Relaxed surfaces of Ta2S2C (P-3m1)

Miller indices refer to the conventional cell with roughly a = 3.3 Å, c = 8.8 Å. A slab's termination, or an adsorbate's site, needn't be the most stable one. Unless it was free, the lattice is the bulk crystal's, which may come from another functional.

A (0001) slab (1 C, 2 S and 2 Ta atoms), relaxed in RPBE:
5
Lattice="3.2861 0 0 -1.643 2.8458 0 0 0 20.5284" pbc="T T F"
S 0 1.897 7.434
Ta 1.643 0.949 9.068
C 0 0 10.264
Ta 0 1.897 11.461
S 1.643 0.949 13.094

A (0001) slab with H added as an adsorbate (4 C, 1 H, 8 S and 8 Ta atoms), relaxed in RPBE with the first 12 atoms held:
21
Lattice="6.5722 0 0 -3.2861 5.6917 0 0 0 20.5284" pbc="T T F"
S 0 1.897 6.184
S 3.286 1.897 6.184
S -1.643 4.743 6.184
S 1.643 4.743 6.184
Ta 1.643 0.949 7.818
Ta 4.929 0.949 7.818
Ta 0 3.794 7.818
Ta 3.286 3.794 7.818
C 0 0 9.014
C 3.286 0 9.014
C -1.643 2.846 9.014
C 1.643 2.846 9.014
Ta -0.064 1.934 10.19
Ta 3.35 1.934 10.19
Ta -1.643 4.669 10.19
Ta 1.642 4.744 10.187
S 1.643 0.948 11.757
S 4.929 0.945 11.857
S 0.003 3.796 11.857
S 3.282 3.797 11.856
H 1.645 0.947 13.118

A (0001) slab with H added as an adsorbate (4 C, 1 H, 8 S and 8 Ta atoms), relaxed in RPBE with the first 12 atoms held:
21
Lattice="6.5722 0 0 -3.2861 5.6917 0 0 0 20.5284" pbc="T T F"
S 0 1.897 6.184
S 3.286 1.897 6.184
S -1.643 4.743 6.184
S 1.643 4.743 6.184
Ta 1.643 0.949 7.818
Ta 4.929 0.949 7.818
Ta 0 3.794 7.818
Ta 3.286 3.794 7.818
C 0 0 9.014
C 3.286 0 9.014
C -1.643 2.846 9.014
C 1.643 2.846 9.014
Ta 3.274 1.838 10.195
Ta 0.002 1.896 10.196
Ta -1.598 4.783 10.195
Ta 1.581 4.779 10.153
S 4.94 0.934 11.849
S 0.018 3.792 11.849
S 1.642 0.949 11.855
S 3.49 3.677 12.023
H 2.321 4.352 12.293
